Relaxed structures from a DFT study of Ti(N(CH3)2)2(C2H4)Cl adsorbed on Al-terminated γ-TiAl(110)

They can include metastable forms and reference structures, such as a clean host or a free molecule. Learned potentials proposed many of the starting structures, and made any amorphous part.

A slab (Al64C6ClH16N2Ti49), relaxed in rev-vdW-DF2 with the first 64 atoms held:
138
Lattice="13.8647 0 0 -4.3372 13.1689 0 0 0 25" pbc="T T F"
Al 5.795 0.823 6
Al 12.727 0.823 6
Al 3.519 2.469 6
Al 10.452 2.469 6
Al 1.244 4.115 6
Al 8.177 4.115 6
Al -1.031 5.761 6
Al 5.901 5.761 6
Al 3.626 7.407 6
Al 10.559 7.407 6
Al 1.351 9.054 6
Al 8.283 9.054 6
Al -0.924 10.7 6
Al 6.008 10.7 6
Al -3.2 12.346 6
Al 3.733 12.346 6
Ti 3.466 0 7.404
Ti 10.399 0 7.404
Ti 1.191 1.646 7.404
Ti 8.123 1.646 7.404
Ti -1.084 3.292 7.404
Ti 5.848 3.292 7.404
Ti 3.573 4.938 7.404
Ti 10.505 4.938 7.404
Ti 1.298 6.584 7.404
Ti 8.23 6.584 7.404
Ti -0.978 8.23 7.404
Ti 5.955 8.23 7.404
Ti -3.253 9.877 7.404
Ti 3.679 9.877 7.404
Ti 1.404 11.523 7.404
Ti 8.337 11.523 7.404
Al 5.795 0.823 8.808
Al 12.727 0.823 8.808
Al 3.519 2.469 8.808
Al 10.452 2.469 8.808
Al 1.244 4.115 8.808
Al 8.177 4.115 8.808
Al -1.031 5.761 8.808
Al 5.901 5.761 8.808
Al 3.626 7.407 8.808
Al 10.559 7.407 8.808
Al 1.351 9.054 8.808
Al 8.283 9.054 8.808
Al -0.924 10.7 8.808
Al 6.008 10.7 8.808
Al -3.2 12.346 8.808
Al 3.733 12.346 8.808
Ti 3.466 0 10.212
Ti 10.399 0 10.212
Ti 1.191 1.646 10.212
Ti 8.123 1.646 10.212
Ti -1.084 3.292 10.212
Ti 5.848 3.292 10.212
Ti 3.573 4.938 10.212
Ti 10.505 4.938 10.212
Ti 1.298 6.584 10.212
Ti 8.23 6.584 10.212
Ti -0.978 8.23 10.212
Ti 5.955 8.23 10.212
Ti -3.253 9.877 10.212
Ti 3.679 9.877 10.212
Ti 1.404 11.523 10.212
Ti 8.337 11.523 10.212
Al 5.808 0.807 11.627
Al 12.727 0.838 11.636
Al 3.531 2.469 11.606
Al 10.461 2.479 11.644
Al 1.243 4.135 11.633
Al 8.198 4.112 11.632
Al -1.022 5.776 11.645
Al 5.907 5.753 11.615
Al 3.611 7.397 11.632
Al 10.553 7.414 11.618
Al 1.343 9.036 11.639
Al 8.263 9.057 11.632
Al -0.933 10.701 11.601
Al 5.995 10.691 11.645
Al 3.732 12.328 11.644
Al -3.209 12.361 11.627
Ti 3.47 0.007 13.014
Ti 1.206 1.699 13.043
Ti 5.88 3.276 13.022
Ti 3.573 4.933 13.012
Ti 8.226 6.579 13.028
Ti -0.988 8.235 13.031
Ti 10.583 9.893 13.023
Ti 10.402 0.006 13.076
Ti 8.141 1.623 13.062
Ti -1.073 3.334 13.061
Ti 10.56 4.983 13.084
Ti 1.271 6.573 13.14
Ti 5.9 8.189 13.07
Ti 3.647 9.821 13.083
Ti 1.388 11.465 13.062
Ti 8.32 11.543 13.057
Al 5.803 0.795 14.348
Al 3.568 2.455 14.302
Al 5.92 5.724 14.331
Al 10.52 7.446 14.332
Al 8.252 9.055 14.349
Al -0.969 10.741 14.282
Al -3.206 12.379 14.342
Al 12.749 0.863 14.369
Al 10.474 2.495 14.381
Al 8.207 4.113 14.352
Al 5.985 10.676 14.376
Al 3.717 12.306 14.38
Al 1.312 4.122 14.541
Al 3.63 7.353 14.515
Al -1.052 5.843 14.639
Al 1.313 9.053 14.57
Ti 1.103 6.548 16.141
H -1.156 8.851 16.326
H -0.66 3.519 16.484
N 1.352 4.234 16.471
N 0.971 8.806 16.485
H 3.476 4.269 16.677
H -0.409 10.396 16.826
C -1.053 6.18 16.929
Cl 3.453 6.837 16.855
H -1.777 7.003 16.876
C -0.346 9.29 16.923
H 2.981 9.38 16.941
H 0.556 2.335 16.988
C 0.276 3.404 17.046
H -1.598 5.229 17
H 2.694 2.737 17.17
C 2.592 3.841 17.164
C 1.966 9.491 17.34
H 1.736 10.572 17.385
C 0.008 6.374 17.934
H -0.527 9.065 17.989
H 0.094 3.643 18.109
H 2.582 4.181 18.216
H 1.948 9.087 18.368
H 0.3 5.513 18.54
H -0.017 7.295 18.521

A slab (Al64C6ClH16N2Ti49), relaxed in rev-vdW-DF2 with the first 64 atoms held:
138
Lattice="13.8647 0 0 -4.3372 13.1689 0 0 0 25" pbc="T T F"
Al 5.795 0.823 6
Al 12.727 0.823 6
Al 3.519 2.469 6
Al 10.452 2.469 6
Al 1.244 4.115 6
Al 8.177 4.115 6
Al -1.031 5.761 6
Al 5.901 5.761 6
Al 3.626 7.407 6
Al 10.559 7.407 6
Al 1.351 9.054 6
Al 8.283 9.054 6
Al -0.924 10.7 6
Al 6.008 10.7 6
Al -3.2 12.346 6
Al 3.733 12.346 6
Ti 3.466 0 7.404
Ti 10.399 0 7.404
Ti 1.191 1.646 7.404
Ti 8.123 1.646 7.404
Ti -1.084 3.292 7.404
Ti 5.848 3.292 7.404
Ti 3.573 4.938 7.404
Ti 10.505 4.938 7.404
Ti 1.298 6.584 7.404
Ti 8.23 6.584 7.404
Ti -0.978 8.23 7.404
Ti 5.955 8.23 7.404
Ti -3.253 9.877 7.404
Ti 3.679 9.877 7.404
Ti 1.404 11.523 7.404
Ti 8.337 11.523 7.404
Al 5.795 0.823 8.808
Al 12.727 0.823 8.808
Al 3.519 2.469 8.808
Al 10.452 2.469 8.808
Al 1.244 4.115 8.808
Al 8.177 4.115 8.808
Al -1.031 5.761 8.808
Al 5.901 5.761 8.808
Al 3.626 7.407 8.808
Al 10.559 7.407 8.808
Al 1.351 9.054 8.808
Al 8.283 9.054 8.808
Al -0.924 10.7 8.808
Al 6.008 10.7 8.808
Al -3.2 12.346 8.808
Al 3.733 12.346 8.808
Ti 3.466 0 10.212
Ti 10.399 0 10.212
Ti 1.191 1.646 10.212
Ti 8.123 1.646 10.212
Ti -1.084 3.292 10.212
Ti 5.848 3.292 10.212
Ti 3.573 4.938 10.212
Ti 10.505 4.938 10.212
Ti 1.298 6.584 10.212
Ti 8.23 6.584 10.212
Ti -0.978 8.23 10.212
Ti 5.955 8.23 10.212
Ti -3.253 9.877 10.212
Ti 3.679 9.877 10.212
Ti 1.404 11.523 10.212
Ti 8.337 11.523 10.212
Al 5.784 0.828 11.626
Al 12.728 0.807 11.622
Al 3.517 2.468 11.63
Al 10.454 2.465 11.637
Al 1.248 4.115 11.627
Al 8.17 4.131 11.63
Al -1.03 5.754 11.624
Al 5.903 5.771 11.637
Al 3.628 7.413 11.636
Al 10.56 7.406 11.617
Al 1.359 9.05 11.629
Al 8.285 9.065 11.632
Al -0.923 10.694 11.61
Al 6.017 10.694 11.627
Al -3.213 12.343 11.634
Al 3.724 12.352 11.597
Ti 1.195 1.655 13.047
Ti 8.114 1.675 13.021
Ti -1.066 3.275 13.017
Ti 5.832 3.3 13.048
Ti 10.492 4.937 13.032
Ti -0.973 8.213 13.032
Ti -3.251 9.884 13.027
Ti 1.399 11.524 13.02
Ti 6.044 13.131 12.981
Ti -0.904 13.15 13.05
Ti 3.575 4.945 13.059
Ti 1.299 6.574 13.056
Ti 8.238 6.64 13.07
Ti 5.956 8.236 13.062
Ti 3.709 9.904 13.056
Ti 8.325 11.515 13.151
Al 5.778 0.828 14.342
Al 8.166 4.142 14.347
Al 10.58 7.396 14.334
Al 1.366 9.057 14.349
Al -0.897 10.674 14.312
Al 3.701 12.395 14.285
Al 3.509 2.454 14.369
Al 1.235 4.102 14.373
Al -1.046 5.722 14.356
Al 5.906 5.776 14.376
Al 3.635 7.43 14.376
Al 12.731 0.815 14.456
Al 10.416 2.466 14.528
Al 8.307 9.061 14.493
Al 5.969 10.72 14.536
Al -3.168 12.327 14.525
Ti 8.285 11.697 15.924
C 11.106 1.929 16.393
H 5.357 13.032 16.393
C 12.16 0.796 16.527
H 0.98 1.195 16.531
N 6.15 11.057 16.463
N -3.418 12.222 16.474
H -2.684 10.216 16.618
H 11.528 2.865 16.795
H 6.249 8.939 16.789
Cl 8.774 9.456 16.816
H 10.195 1.713 16.977
H 4.233 11.802 17.025
C 5.294 12.125 17.005
C 1.306 0.328 17.121
H 13.024 1.186 17.072
C -2.61 11.175 17.141
H 11.76 0.001 17.203
H 2.407 0.391 17.19
H -1.545 11.48 17.163
H 4.737 9.717 17.305
C 5.834 9.842 17.253
H 5.573 12.377 18.047
H 0.898 0.404 18.147
H -2.936 11.024 18.186
H 6.226 9.917 18.282

A slab (Al64C6ClH16N2Ti49), relaxed in rev-vdW-DF2 with the first 64 atoms held:
138
Lattice="13.8647 0 0 -4.3372 13.1689 0 0 0 25" pbc="T T F"
Al 5.795 0.823 6
Al 12.727 0.823 6
Al 3.519 2.469 6
Al 10.452 2.469 6
Al 1.244 4.115 6
Al 8.177 4.115 6
Al -1.031 5.761 6
Al 5.901 5.761 6
Al 3.626 7.407 6
Al 10.559 7.407 6
Al 1.351 9.054 6
Al 8.283 9.054 6
Al -0.924 10.7 6
Al 6.008 10.7 6
Al -3.2 12.346 6
Al 3.733 12.346 6
Ti 3.466 0 7.404
Ti 10.399 0 7.404
Ti 1.191 1.646 7.404
Ti 8.123 1.646 7.404
Ti -1.084 3.292 7.404
Ti 5.848 3.292 7.404
Ti 3.573 4.938 7.404
Ti 10.505 4.938 7.404
Ti 1.298 6.584 7.404
Ti 8.23 6.584 7.404
Ti -0.978 8.23 7.404
Ti 5.955 8.23 7.404
Ti -3.253 9.877 7.404
Ti 3.679 9.877 7.404
Ti 1.404 11.523 7.404
Ti 8.337 11.523 7.404
Al 5.795 0.823 8.808
Al 12.727 0.823 8.808
Al 3.519 2.469 8.808
Al 10.452 2.469 8.808
Al 1.244 4.115 8.808
Al 8.177 4.115 8.808
Al -1.031 5.761 8.808
Al 5.901 5.761 8.808
Al 3.626 7.407 8.808
Al 10.559 7.407 8.808
Al 1.351 9.054 8.808
Al 8.283 9.054 8.808
Al -0.924 10.7 8.808
Al 6.008 10.7 8.808
Al -3.2 12.346 8.808
Al 3.733 12.346 8.808
Ti 3.466 0 10.212
Ti 10.399 0 10.212
Ti 1.191 1.646 10.212
Ti 8.123 1.646 10.212
Ti -1.084 3.292 10.212
Ti 5.848 3.292 10.212
Ti 3.573 4.938 10.212
Ti 10.505 4.938 10.212
Ti 1.298 6.584 10.212
Ti 8.23 6.584 10.212
Ti -0.978 8.23 10.212
Ti 5.955 8.23 10.212
Ti -3.253 9.877 10.212
Ti 3.679 9.877 10.212
Ti 1.404 11.523 10.212
Ti 8.337 11.523 10.212
Al 5.793 0.824 11.617
Al 12.725 0.817 11.636
Al 3.519 2.476 11.624
Al 10.45 2.459 11.637
Al 1.241 4.115 11.627
Al 8.183 4.099 11.63
Al -1.029 5.763 11.63
Al 5.899 5.765 11.637
Al 3.625 7.424 11.622
Al 10.569 7.402 11.626
Al 8.292 9.048 11.597
Al 1.364 9.057 11.635
Al -0.926 10.705 11.61
Al 5.999 10.705 11.627
Al -3.208 12.35 11.629
Al 3.732 12.334 11.632
Ti 3.461 0.017 13.031
Ti 5.861 3.293 13.032
Ti 10.52 4.93 13.048
Ti 3.553 4.955 13.016
Ti 1.292 6.575 13.047
Ti 8.239 6.555 13.021
Ti 5.971 8.268 12.981
Ti -3.248 9.875 13.02
Ti 1.403 11.516 13.027
Ti 8.116 1.59 13.07
Ti 1.19 1.657 13.055
Ti 12.778 3.286 13.059
Ti -0.945 8.249 13.05
Ti 8.307 11.495 13.056
Ti 6.06 13.163 13.063
Ti 3.692 9.885 13.151
Al 5.773 0.834 14.334
Al 8.186 4.088 14.348
Al 10.575 7.402 14.342
Al 8.315 9.005 14.284
Al -0.951 10.726 14.311
Al -3.214 12.343 14.349
Al 12.718 0.8 14.376
Al 3.534 2.508 14.355
Al 10.447 2.454 14.376
Al 1.253 4.128 14.373
Al -1.021 5.776 14.369
Al 5.935 5.763 14.528
Al 3.621 7.415 14.456
Al 1.32 9.073 14.525
Al 6.048 10.678 14.536
Al 3.71 12.339 14.494
Ti 3.732 9.703 15.925
C 5.24 6.297 16.392
H 6.657 8.36 16.387
H 1.503 7.041 16.532
C 4.188 7.431 16.526
N 1.569 9.182 16.474
N 5.868 10.337 16.463
H 0.84 11.19 16.618
H 4.815 5.362 16.79
Cl 3.249 11.943 16.818
H 5.775 12.454 16.797
H 6.149 6.51 16.978
C 6.722 9.265 17.001
H 7.784 9.585 17.021
H 3.322 7.042 17.07
C 1.179 7.908 17.122
C 0.762 10.23 17.14
H 0.077 7.848 17.19
H 4.589 8.226 17.203
H -0.304 9.928 17.159
C 6.188 11.549 17.256
H 7.286 11.671 17.305
H 6.445 9.012 18.043
H 1.585 7.832 18.148
H 1.086 10.38 18.185
H 5.801 11.47 18.287
